Relaxed structures: amorphous Co50Fe40Zr10

A learned potential made each cell by melting and quenching, and DFT then relaxed it at 0 K.

A cell of the glass, with its volume free (Co50Fe40Zr10), relaxed in r2SCAN:
100
Lattice="10.7801 0 0 0 10.7801 0 0 0 10.7801" pbc="T T T"
Co 5.963 2.307 0.14
Fe 7.136 7.168 0.278
Fe 9.884 9.809 0.344
Fe 3.305 9.105 0.388
Fe 10.446 1.439 0.526
Fe 4.703 6.577 0.644
Co 2.432 6.895 0.777
Fe 1.419 10.527 1.012
Co 6.175 4.721 1.131
Co 7.554 9.386 1.082
Fe 9.364 7.532 1.256
Fe 7.992 2.832 1.495
Co 10.656 3.635 1.593
Fe 8.694 5.254 1.631
Fe 5.35 9.039 1.66
Zr 2.837 4.477 1.791
Co 6.216 0.731 1.86
Fe 1.545 1.954 2.146
Co 8.594 0.484 2.161
Zr 1.019 8.246 2.335
Fe 5.144 2.751 2.385
Co 0.299 5.658 2.701
Co 3.812 7.592 2.729
Co 0.062 10.67 2.803
Co 9.164 9.108 2.944
Zr 3.311 10.562 2.853
Co 9.985 2.032 3.061
Zr 6.771 7.17 3.115
Fe 4.726 5.324 3.29
Fe 6.979 4.33 3.406
Co 6.949 10.043 3.461
Fe 9.282 4.219 3.72
Fe 1.052 3.641 3.922
Co 9.72 7.009 3.874
Fe 7.594 1.889 4.045
Co 3.094 2.257 3.951
Fe 2.14 6.295 4.03
Fe 5.184 0.892 4.443
Fe 0.987 1.071 4.535
Fe 5.021 9.141 4.541
Co 9.22 0.123 4.721
Co 5.368 3.233 4.722
Co 2.643 8.645 4.719
Co 3.203 4.43 5.002
Co 8.183 8.546 4.99
Co 8.099 5.93 5.052
Co 4.33 6.901 5.132
Fe 9.954 2.531 5.334
Zr 0.162 8.865 5.429
Fe 2.85 0.028 5.579
Fe 5.867 5.301 5.556
Co 7.799 3.622 5.824
Fe 6.908 10.485 5.767
Zr 0.057 5.329 5.861
Co 3.813 2.233 6.264
Fe 6.519 7.573 6.253
Co 6.261 1.896 6.426
Fe 1.509 2.764 6.427
Co 2.334 7.058 6.396
Co 8.519 1.317 6.724
Co 4.788 0.023 6.871
Fe 0.177 0.55 6.936
Co 9.218 7.25 6.902
Co 4.193 8.487 6.91
Fe 8.599 9.644 7.108
Co 2.892 5.031 7.207
Co 5.153 3.841 7.305
Co 7.475 5.377 7.322
Fe 1.997 9.238 7.532
Co 9.902 3.105 7.574
Fe 2.631 0.915 7.872
Co 6.193 9.177 7.906
Fe 0.754 6.919 8.088
Co 6.953 0.51 8.349
Co 0.906 4.378 8.426
Zr 5.134 6.18 8.392
Fe 10.417 9.207 8.409
Fe 9.458 5.359 8.488
Fe 4.95 1.746 8.583
Co 2.995 3.174 8.569
Co 7.497 7.328 8.611
Zr 7.411 3.08 8.753
Co 9.485 0.737 8.873
Fe 0.751 2.041 8.953
Co 3.917 10.018 8.955
Co 3.034 7.626 9.078
Fe 1.217 10.599 9.509
Co 7.992 9.483 9.569
Co 2.702 5.414 9.713
Co 9.484 7.529 9.701
Fe 5.443 8.449 9.954
Co 9.746 3.36 10.082
Fe 4.596 4.006 10.153
Co 7.773 5.161 10.186
Fe 1.034 8.328 10.249
Co 5.763 10.712 10.394
Co 8.01 0.921 10.695
Co 1.58 3.36 10.653
Zr 0.248 5.671 10.737
Zr 3.347 1.397 10.763

A cell of the glass, with its volume free (Co50Fe40Zr10), relaxed in r2SCAN:
100
Lattice="10.7815 0 0 0 10.7815 0 0 0 10.7815" pbc="T T T"
Co 5.431 10.635 0.125
Co 9.227 1.129 0.18
Zr 2.334 6.395 0.151
Zr 0.939 1.553 0.265
Fe 3.02 3.275 0.261
Fe 1.801 9.633 0.425
Co 3.382 0.589 0.845
Co 0.62 4.285 0.773
Fe 5.165 2.136 1.145
Fe 7.317 3.516 1.073
Co 4.802 4.469 1.246
Co 9.307 4.924 1.48
Zr 6.535 8.673 1.469
Fe 9.45 7.22 1.592
Zr 9.993 9.832 1.802
Fe 9.635 2.683 1.871
Co 3.516 8.925 2.048
Fe 4.198 6.724 2.094
Co 1.403 7.984 2.221
Zr 7.404 1.011 2.289
Fe 2.74 4.764 2.284
Zr 6.884 5.83 2.394
Co 1.315 2.884 2.473
Fe 1.947 0.1 2.734
Fe 0.658 5.762 2.745
Fe 3.563 2.396 3.013
Fe 4.707 10.667 2.975
Fe 5.899 3.233 3.25
Co 10.527 1.163 3.361
Co 8.086 3.882 3.501
Fe 8.26 8.071 3.642
Fe 9.34 5.955 3.78
Fe 10.499 3.729 4.034
Fe 4.484 4.975 4.032
Fe 0.025 8.062 4.061
Fe 6.836 10.017 4.073
Fe 2.529 6.618 4.248
Zr 5.306 7.728 4.298
Co 9.127 10.272 4.308
Fe 2.806 9.043 4.356
Co 2.098 4.263 4.468
Co 1.535 1.979 4.621
Co 8.497 1.974 4.622
Fe 5.607 1.409 4.716
Co 3.334 0.586 4.857
Co 0.873 10.277 4.912
Co 7.227 6.006 5.184
Co 0.548 5.859 5.414
Fe 3.843 3.028 5.657
Co 6.559 3.437 5.674
Co 8.971 4.538 5.676
Co 7.516 8.478 5.814
Fe 4.98 9.867 5.817
Fe 10.29 1.106 6.001
Co 9.409 7.01 6.011
Co 5.15 5.593 6.218
Fe 1.101 8.003 6.333
Co 9.728 9.294 6.265
Zr 7.457 0.382 6.394
Fe 3.516 7.636 6.44
Co 2.73 9.868 6.703
Co 2.006 1.229 6.753
Zr 0.65 3.608 6.75
Fe 2.944 5.125 6.891
Co 8.868 2.723 7.03
Fe 4.484 1.089 7.172
Co 5.784 7.92 7.174
Co 0.54 10.208 7.569
Co 4.956 3.647 7.682
Co 7.448 4.563 7.676
Co 9.744 5.391 7.833
Co 7.926 6.973 7.908
Co 6.772 2.325 8.111
Fe 1.273 6.261 8.244
Co 8.218 9.27 8.184
Co 2.727 2.687 8.343
Co 10.224 7.876 8.3
Co 4.359 9.508 8.362
Fe 0.241 1.574 8.477
Fe 5.804 5.898 8.503
Co 8.819 0.789 8.609
Fe 3.821 7.121 8.72
Co 6.289 10.738 8.701
Fe 1.868 8.626 8.867
Fe 2.558 0.215 9.101
Co 1.175 4.136 9.331
Co 3.695 4.778 9.318
Fe 4.582 1.845 9.543
Fe 6.265 8.292 9.511
Zr 9.192 3.446 9.66
Fe 10.439 10.036 9.712
Co 6.083 3.925 9.919
Co 10.224 5.898 10.186
Co 8.741 8.051 10.213
Fe 6.996 1.64 10.31
Fe 7.68 5.939 10.309
Co 7.83 10.153 10.477
Co 0.291 7.975 10.647
Co 3.994 8.792 10.569
Co 5.278 6.442 10.75

A cell of the glass, with its volume free (Co50Fe40Zr10), relaxed in r2SCAN:
100
Lattice="10.7769 0 0 0 10.7769 0 0 0 10.7769" pbc="T T T"
Fe 3.29 10.494 0.004
Co 7.809 4.775 0.303
Co 3.56 7.944 0.344
Co 4.856 1.732 0.354
Co 1.395 8.973 0.447
Fe 9.383 9.231 0.412
Fe 5.458 4.15 0.498
Co 0.657 2.721 0.656
Fe 7.879 7.431 0.882
Zr 5.651 9.46 1.018
Fe 7.281 2.131 1.063
Fe 10.39 7.131 1.081
Co 3.558 5.642 1.206
Co 1.341 0.436 1.395
Fe 3.145 3.3 1.5
Co 6.122 6.15 1.749
Fe 0.874 4.957 1.844
Fe 9.83 0.986 1.891
Co 3.438 0.979 2.045
Fe 9.446 3.506 2.128
Co 2.025 7.204 2.089
Co 3.002 9.375 2.222
Fe 7.736 10.517 2.154
Co 8.893 5.839 2.54
Fe 7.091 4.065 2.577
Co 0.501 9.119 2.578
Fe 5.451 2.176 2.678
Co 9.065 8.649 2.759
Co 1.144 2.717 2.886
Fe 4.476 7.292 2.964
Fe 4.769 4.569 3.085
Co 6.792 8.119 3.058
Fe 7.752 1.805 3.502
Fe 0.171 6.931 3.482
Co 3.506 2.361 3.916
Zr 1.517 0.289 3.972
Zr 2.377 5.003 4.013
Co 6.59 5.909 3.998
Zr 4.661 10.264 4.056
Co 9.475 10.621 4.073
Co 10.011 2.242 4.173
Fe 10.517 4.603 4.31
Co 7.247 10.065 4.495
Co 8.323 4.107 4.714
Zr 2.554 8.044 4.682
Zr 8.671 7.225 4.925
Fe 6.064 3.668 5.01
Co 5.724 1.426 5.12
Fe 5.868 7.969 5.295
Fe 0.059 8.968 5.264
Co 1.453 2.456 5.405
Co 4.633 5.989 5.364
Co 8.02 1.436 5.734
Co 3.833 3.619 5.825
Co 0.539 6.525 5.773
Fe 10.473 0.78 5.997
Fe 3.541 1.266 6.112
Fe 6.871 5.735 6.332
Fe 8.771 9.774 6.377
Co 2.172 10.156 6.409
Co 9.865 3.051 6.499
Fe 0.984 4.382 6.531
Co 2.819 5.872 6.708
Fe 9.347 5.392 6.9
Fe 3.9 8.652 6.927
Co 7.489 3.597 7.082
Zr 6.163 10.177 7.083
Co 10.022 7.717 7.332
Co 5.598 2.139 7.406
Fe 1.629 7.838 7.418
Co 5.165 4.522 7.507
Co 7.766 7.656 7.494
Co 0.157 9.926 7.6
Fe 1.407 1.349 7.671
Co 5.535 7.211 7.773
Fe 2.702 3.481 7.931
Zr 8.658 1.366 8.204
Fe 3.771 0.667 8.457
Fe 0.609 5.693 8.496
Co 8.916 9.478 8.774
Fe 0.313 3.11 8.924
Co 8.96 4.192 8.853
Fe 6.929 5.478 8.894
Co 2.303 9.514 8.903
Zr 3.654 6.011 9.112
Fe 4.654 8.982 9.224
Co 4.435 3.07 9.357
Co 0.18 8.252 9.438
Co 6.83 2.89 9.517
Fe 9.033 6.828 9.499
Fe 5.994 0.529 9.561
Co 6.984 8.678 9.585
Zr 0.196 0.345 9.979
Co 2.478 1.891 10.11
Co 2.035 4.274 10.315
Co 5.766 6.882 10.42
Co 8.099 0.279 10.629
Co 9.229 2.548 10.605
Fe 1.532 6.582 10.57
Fe 10.24 4.866 10.744

A cell of the glass, with its volume free (Co50Fe40Zr10), relaxed in r2SCAN:
100
Lattice="10.7758 0 0 0 10.7758 0 0 0 10.7758" pbc="T T T"
Co 3.434 10.593 0.239
Fe 3.39 8.148 0.355
Co 2.171 3.778 0.529
Fe 9.98 3.183 0.598
Fe 7.534 7.227 0.633
Fe 5.515 9.203 0.596
Co 0.477 9.528 0.689
Co 5.57 0.899 0.997
Zr 8.095 9.772 0.998
Co 5.118 6.567 1.091
Co 7.641 3.634 1.234
Fe 10.026 7.545 1.387
Fe 2.956 5.879 1.544
Zr 4.947 3.693 1.629
Fe 9.995 0.72 1.714
Fe 0.532 5.152 1.754
Fe 3.193 1.714 2.119
Fe 8.89 5.353 2.161
Co 1.545 7.819 2.202
Co 7.587 1.481 2.303
Co 0.741 2.509 2.268
Co 4.011 10.031 2.501
Fe 1.561 0.039 2.628
Co 6.065 8.066 2.677
Co 6.614 5.674 2.778
Fe 9.181 3 3.002
Co 2.507 4.013 2.991
Co 8.265 7.698 3.001
Co 6.318 10.262 2.972
Co 3.867 7.628 3.084
Fe 10.63 9.252 3.298
Co 5.319 1.468 3.396
Co 8.604 10.191 3.494
Co 10.422 6.682 3.556
Fe 6.761 3.455 3.715
Fe 4.416 5.457 3.733
Fe 1.892 6.173 3.883
Fe 0.204 4.09 4.051
Fe 10.227 1.223 4.196
Co 2.406 9.05 4.16
Fe 1.849 2.096 4.33
Fe 8.391 5.435 4.434
Co 3.576 0.482 4.516
Fe 4.168 3.125 4.515
Co 4.858 9.212 4.732
Fe 6.296 7.099 4.944
Zr 7.452 1.05 5.094
Co 8.96 7.711 5.134
Co 7.13 9.255 5.225
Co 1.082 0.127 5.394
Co 8.837 3.341 5.367
Fe 0.685 8.257 5.442
Co 2.276 4.296 5.542
Co 6.066 4.841 5.515
Fe 9.539 9.934 5.629
Zr 3.46 6.781 5.979
Co 5.794 2.59 6.123
Zr 10.771 5.747 6.082
Fe 0.544 2.816 6.33
Co 3.161 1.826 6.437
Co 7.991 5.932 6.66
Co 9.68 1.213 6.767
Zr 3.015 9.75 6.774
Co 4.149 4.208 6.901
Co 5.462 0.285 7.073
Fe 5.741 8.607 7.19
Fe 9.098 8.096 7.444
Co 0.179 9.653 7.428
Co 7.733 10.235 7.357
Fe 9.175 3.962 7.535
Fe 5.675 6.229 7.471
Co 1.1 7.62 7.759
Co 1.174 0.912 7.853
Fe 6.602 4.117 7.947
Co 1.854 5.339 7.91
Fe 7.588 1.851 8.022
Co 4.87 2.35 8.262
Fe 2.285 3.013 8.389
Co 10.049 6.004 8.494
Fe 3.34 7.567 8.573
Co 3.381 0.693 8.735
Co 10.248 2.342 8.843
Fe 7.744 6.474 8.918
Co 4.563 9.507 9.124
Co 7.277 8.924 9.298
Zr 9.586 10.717 9.306
Fe 1.759 9.546 9.388
Co 6.377 0.354 9.497
Zr 3.998 4.978 9.533
Co 0.507 4.267 9.611
Fe 5.543 7.336 9.642
Co 8.41 3.804 9.656
Fe 9.637 8.071 9.825
Co 6.193 2.82 10.081
Zr 1.242 6.756 10.33
Fe 3.886 2.189 10.458
Zr 1.301 1.335 10.637
Fe 6.622 5.174 10.637
Co 8.192 1.623 10.707
Fe 9.406 5.633 10.692
